Relaxed structures from a DFT study of the hcp Ru(0001) / W-terminated W5Si3-type W5Si3(110) junction

They can include metastable forms and reference structures, such as a clean host or a free molecule. Learned potentials proposed many of the starting structures, and made any amorphous part.

The stack (Ru73Si27W49, net moment 5.4 μB), relaxed in r2SCAN under constraints:
149
Lattice="7.1953 0 0 -2.1101 14.0468 0 0 0 35" pbc="T T F"
Ru 5.655 0.292 6.5
Ru 1.026 1.17 6.5
Ru 3.592 2.048 6.5
Ru 6.158 2.926 6.5
Ru 1.53 3.804 6.5
Ru 4.096 4.682 6.5
Ru -0.533 5.559 6.5
Ru 2.033 6.437 6.5
Ru 4.6 7.315 6.5
Ru -0.029 8.193 6.5
Ru 2.537 9.071 6.5
Ru 5.103 9.949 6.5
Ru 0.474 10.827 6.5
Ru 3.041 11.705 6.5
Ru -1.588 12.583 6.5
Ru 0.978 13.461 6.5
Ru 7.193 0.001 8.632
Ru 2.564 0.879 8.632
Ru 5.13 1.757 8.632
Ru 0.501 2.635 8.632
Ru 3.068 3.512 8.632
Ru 5.634 4.39 8.632
Ru 1.005 5.268 8.632
Ru 3.571 6.146 8.632
Ru 6.138 7.024 8.632
Ru 1.509 7.902 8.632
Ru 4.075 8.78 8.632
Ru -0.554 9.658 8.632
Ru 2.013 10.536 8.632
Ru 4.579 11.414 8.632
Ru -0.05 12.292 8.632
Ru 2.516 13.17 8.632
Ru 5.67 0.295 10.748
Ru 3.592 2.05 10.75
Ru 6.168 2.93 10.747
Ru -0.548 5.56 10.733
Ru -0.026 8.193 10.75
Ru 0.485 10.84 10.744
Ru -1.576 12.593 10.735
Ru 1.038 1.168 10.769
Ru 1.551 3.805 10.768
Ru 4.079 4.683 10.772
Ru 2.035 6.433 10.768
Ru 4.574 7.326 10.78
Ru 2.555 9.068 10.75
Ru 5.092 9.935 10.757
Ru 3.037 11.698 10.763
Ru 0.966 13.454 10.763
Ru 5.135 1.775 12.841
Ru 6.083 7.022 12.831
Ru -0.582 9.694 12.826
Ru 0.559 2.62 12.9
Ru 5.604 4.392 12.867
Ru 0.991 5.242 12.903
Ru 1.544 7.918 12.908
Ru 4.072 8.799 12.93
Ru 2.01 10.52 12.916
Ru 4.65 11.404 12.877
Ru -0.07 12.301 12.944
Ru 2.517 13.167 12.861
Ru -2.06 14.023 12.868
Ru 2.562 0.877 12.962
Ru 3.062 3.524 12.987
Ru 3.579 6.141 12.992
Ru -0.113 8.215 14.839
Ru 5.704 0.315 14.857
Ru 6.229 2.913 14.935
Ru -0.637 5.601 14.939
W 3.202 11.68 14.902
Ru 3.682 2.009 15.038
W 1.943 6.479 14.988
Ru 0.374 10.814 15.029
Ru 2.523 9.036 15.14
W 0.969 13.436 15.063
W 1.063 1.149 15.227
W 1.552 3.781 15.229
W 4.08 4.652 15.31
W 4.58 7.392 15.258
Ru 5.105 9.97 15.512
Ru -1.54 12.595 15.46
Si 5.467 1.828 16.815
Si 0.13 6.706 16.838
Si 0.823 9.012 16.823
Si 6.411 4.264 16.87
Si 1.756 11.294 16.88
Si 2.755 13.537 16.857
Si 4.521 8.913 17.606
Si -1.041 13.677 17.587
W 3.098 1.456 17.667
Si 2.789 4.274 17.669
W 2.506 7.097 17.681
W -0.592 10.902 17.734
W 4.105 11.656 17.748
W 0.647 2.395 17.769
W 4.985 6.156 17.787
W 6.081 0.386 18.845
W 4.975 3.41 18.806
W 0.615 5.132 18.834
W -0.469 8.174 18.829
W 2.312 9.725 18.804
W 1.158 12.906 18.778
W 1.507 0.759 20.118
Si 4.062 1.165 20.126
W 2.362 3.111 20.114
W 3.243 5.437 20.11
Si 1.544 7.389 20.129
W 4.106 7.788 20.123
W 4.945 10.113 20.109
Si 0.303 10.553 20.135
Si 3.187 12.059 20.133
W -1.444 12.484 20.102
Si -0.192 2.726 20.151
Si 5.79 5.815 20.163
W 6.072 0.418 21.513
W 5.036 3.454 21.513
W 0.572 5.101 21.513
W -0.464 8.136 21.513
W 2.267 9.783 21.513
W 1.231 12.819 21.513
Si 2.804 4.277 22.425
Si 4.499 8.96 22.425
Si -1.001 13.642 22.425
W 3.234 1.465 22.531
W 0.678 2.407 22.531
W 4.929 6.147 22.531
W 2.373 7.09 22.531
W -0.571 10.83 22.531
W 4.068 11.772 22.531
Si 5.554 1.936 23.542
Si 6.401 4.277 23.541
Si 0.054 6.619 23.542
Si 0.901 8.96 23.541
Si 1.749 11.301 23.542
Si 2.596 13.642 23.541
W 7.026 0.066 24.552
W 4.082 3.806 24.552
W 1.526 4.749 24.552
W 5.777 8.488 24.552
W 3.221 9.431 24.552
W 0.277 13.171 24.552
Si 1.956 1.936 24.658
Si 3.651 6.619 24.658
Si 5.346 11.301 24.658
W 4.188 1.113 25.57
W -0.276 2.76 25.57
W 5.884 5.795 25.57
W 1.419 7.442 25.57
W 0.383 10.477 25.57
W 3.114 12.124 25.57

One of the parted halves (Ru80), relaxed in r2SCAN with the first 32 atoms held:
80
Lattice="7.1953 0 0 -2.1101 14.0468 0 0 0 35" pbc="T T F"
Ru 5.655 0.292 6.5
Ru 1.026 1.17 6.5
Ru 3.592 2.048 6.5
Ru 6.158 2.926 6.5
Ru 1.53 3.804 6.5
Ru 4.096 4.682 6.5
Ru -0.533 5.559 6.5
Ru 2.033 6.437 6.5
Ru 4.6 7.315 6.5
Ru -0.029 8.193 6.5
Ru 2.537 9.071 6.5
Ru 5.103 9.949 6.5
Ru 0.474 10.827 6.5
Ru 3.041 11.705 6.5
Ru -1.588 12.583 6.5
Ru 0.978 13.461 6.5
Ru 7.193 0.001 8.632
Ru 2.564 0.879 8.632
Ru 5.13 1.757 8.632
Ru 0.501 2.635 8.632
Ru 3.068 3.512 8.632
Ru 5.634 4.39 8.632
Ru 1.005 5.268 8.632
Ru 3.571 6.146 8.632
Ru 6.138 7.024 8.632
Ru 1.509 7.902 8.632
Ru 4.075 8.78 8.632
Ru -0.554 9.658 8.632
Ru 2.013 10.536 8.632
Ru 4.579 11.414 8.632
Ru -0.05 12.292 8.632
Ru 2.516 13.17 8.632
Ru 5.657 0.292 10.765
Ru 1.028 1.17 10.765
Ru 3.595 2.048 10.765
Ru 6.161 2.926 10.765
Ru 1.532 3.804 10.765
Ru 4.098 4.682 10.765
Ru -0.53 5.56 10.765
Ru 2.036 6.438 10.765
Ru 4.602 7.316 10.765
Ru -0.026 8.193 10.765
Ru 2.54 9.071 10.765
Ru 5.106 9.949 10.765
Ru 0.477 10.828 10.765
Ru 3.044 11.705 10.765
Ru -1.585 12.583 10.765
Ru 0.981 13.461 10.765
Ru 7.194 0 12.914
Ru 2.565 0.878 12.914
Ru 5.132 1.756 12.914
Ru 0.502 2.634 12.914
Ru 3.069 3.512 12.914
Ru 5.635 4.389 12.913
Ru 1.007 5.267 12.914
Ru 3.572 6.145 12.914
Ru 6.139 7.023 12.914
Ru 1.51 7.901 12.914
Ru 4.077 8.779 12.914
Ru -0.552 9.657 12.913
Ru 2.015 10.535 12.914
Ru 4.581 11.413 12.914
Ru -0.048 12.291 12.914
Ru 2.517 13.169 12.914
Ru 5.661 0.293 14.967
Ru 1.029 1.169 14.967
Ru 3.597 2.047 14.967
Ru 6.163 2.924 14.967
Ru 1.536 3.804 14.967
Ru 4.101 4.681 14.967
Ru -0.528 5.56 14.967
Ru 2.036 6.436 14.967
Ru 4.606 7.314 14.967
Ru -0.025 8.192 14.967
Ru 2.543 9.072 14.967
Ru 5.108 9.948 14.967
Ru 0.48 10.826 14.966
Ru 3.045 11.703 14.967
Ru -1.582 12.582 14.966
Ru 0.983 13.46 14.967

One of the parted halves (Si30W54), relaxed in r2SCAN with the first 36 atoms held:
84
Lattice="7.1953 0 0 -2.1101 14.0468 0 0 0 35" pbc="T T F"
W 6.105 0.37 21.505
W 5.07 3.405 21.505
W 0.605 5.052 21.505
W -0.431 8.088 21.505
W 2.3 9.734 21.505
W 1.264 12.77 21.505
Si 2.837 4.229 22.416
Si 4.533 8.911 22.416
Si -0.968 13.593 22.416
W 3.268 1.416 22.523
W 0.712 2.359 22.523
W 4.963 6.099 22.523
W 2.407 7.041 22.523
W -0.537 10.781 22.523
W 4.102 11.723 22.523
Si 5.588 1.888 23.534
Si 6.435 4.229 23.532
Si 0.087 6.57 23.534
Si 0.935 8.911 23.532
Si 1.782 11.252 23.534
Si 2.63 13.593 23.532
W 7.06 0.018 24.543
W 4.116 3.758 24.543
W 1.559 4.7 24.543
W 5.811 8.44 24.543
W 3.254 9.382 24.543
W 0.31 13.122 24.543
Si 1.99 1.888 24.65
Si 3.685 6.57 24.65
Si 5.38 11.252 24.65
W 4.222 1.064 25.561
W -0.242 2.711 25.561
W 5.917 5.747 25.561
W 1.453 7.393 25.561
W 0.417 10.429 25.561
W 3.148 12.076 25.561
W 4.364 1.013 14.921
W -0.383 2.761 14.921
W 6.059 5.696 14.92
W 1.311 7.444 14.921
W 0.558 10.378 14.921
W 3.007 12.126 14.921
Si 1.99 1.887 15.238
Si 3.685 6.569 15.237
Si 5.38 11.252 15.238
W 7.078 0.014 15.737
W 4.097 3.76 15.736
W 1.579 4.697 15.737
W 5.791 8.441 15.737
W 3.273 9.378 15.737
W 0.291 13.124 15.736
Si 5.588 1.887 16.825
Si 6.435 4.229 16.821
Si 0.087 6.569 16.825
Si 0.934 8.911 16.821
Si 1.782 11.252 16.825
Si 2.63 13.593 16.821
W 3.185 1.446 17.671
W 0.795 2.329 17.671
W 4.879 6.129 17.671
W 2.49 7.011 17.671
W -0.621 10.81 17.671
W 4.185 11.693 17.671
Si 2.838 4.228 17.865
Si 4.532 8.911 17.866
Si -0.968 13.593 17.865
W 6.13 0.362 18.749
W 5.045 3.413 18.75
W 0.63 5.044 18.749
W -0.455 8.095 18.75
W 2.324 9.726 18.75
W 1.239 12.777 18.75
W 1.57 0.72 20.14
Si 4.126 1.106 20.111
Si -0.145 2.669 20.112
W 2.41 3.055 20.141
W 3.265 5.402 20.14
Si 5.821 5.789 20.111
Si 1.549 7.351 20.112
W 4.105 7.738 20.141
W 4.96 10.084 20.14
Si 0.32 10.471 20.111
Si 3.244 12.033 20.112
W -1.395 12.42 20.14

One of the parted halves (Si30W54, net moment 5 μB), relaxed in r2SCAN with the first 36 atoms held:
84
Lattice="7.1953 0 0 -2.1101 14.0468 0 0 0 35" pbc="T T F"
W 6.105 0.37 21.505
W 5.07 3.405 21.505
W 0.605 5.052 21.505
W -0.431 8.088 21.505
W 2.3 9.734 21.505
W 1.264 12.77 21.505
Si 2.837 4.229 22.416
Si 4.533 8.911 22.416
Si -0.968 13.593 22.416
W 3.268 1.416 22.523
W 0.712 2.359 22.523
W 4.963 6.099 22.523
W 2.407 7.041 22.523
W -0.537 10.781 22.523
W 4.102 11.723 22.523
Si 5.588 1.888 23.534
Si 6.435 4.229 23.532
Si 0.087 6.57 23.534
Si 0.935 8.911 23.532
Si 1.782 11.252 23.534
Si 2.63 13.593 23.532
W 7.06 0.018 24.543
W 4.116 3.758 24.543
W 1.559 4.7 24.543
W 5.811 8.44 24.543
W 3.254 9.382 24.543
W 0.31 13.122 24.543
Si 1.99 1.888 24.65
Si 3.685 6.57 24.65
Si 5.38 11.252 24.65
W 4.222 1.064 25.561
W -0.242 2.711 25.561
W 5.917 5.747 25.561
W 1.453 7.393 25.561
W 0.417 10.429 25.561
W 3.148 12.076 25.561
W 4.365 1.018 14.921
W -0.381 2.765 14.921
W 6.061 5.699 14.92
W 1.315 7.448 14.921
W 0.559 10.382 14.921
W 3.008 12.13 14.921
Si 1.992 1.89 15.237
Si 3.687 6.572 15.237
Si 5.382 11.257 15.237
W 7.08 0.017 15.736
W 4.098 3.764 15.737
W 1.582 4.7 15.737
W 5.793 8.445 15.737
W 3.275 9.382 15.736
W 0.292 13.128 15.737
Si 5.589 1.891 16.825
Si 6.437 4.233 16.821
Si 0.089 6.573 16.824
Si 0.936 8.914 16.821
Si 1.783 11.255 16.825
Si 2.63 13.597 16.821
W 3.185 1.45 17.674
W 0.796 2.332 17.671
W 4.88 6.132 17.673
W 2.492 7.014 17.671
W -0.62 10.813 17.673
W 4.186 11.697 17.671
Si 2.838 4.23 17.865
Si 4.534 8.914 17.865
Si -0.967 13.596 17.865
W 6.131 0.365 18.748
W 5.046 3.417 18.748
W 0.631 5.048 18.748
W -0.454 8.098 18.748
W 2.326 9.729 18.748
W 1.24 12.781 18.748
W 1.571 0.722 20.14
Si 4.128 1.108 20.112
Si -0.147 2.671 20.112
W 2.41 3.057 20.141
W 3.266 5.404 20.14
Si 5.824 5.79 20.112
Si 1.548 7.353 20.112
W 4.105 7.739 20.14
W 4.961 10.086 20.141
Si 0.323 10.472 20.112
Si 3.243 12.035 20.112
W -1.396 12.421 20.14
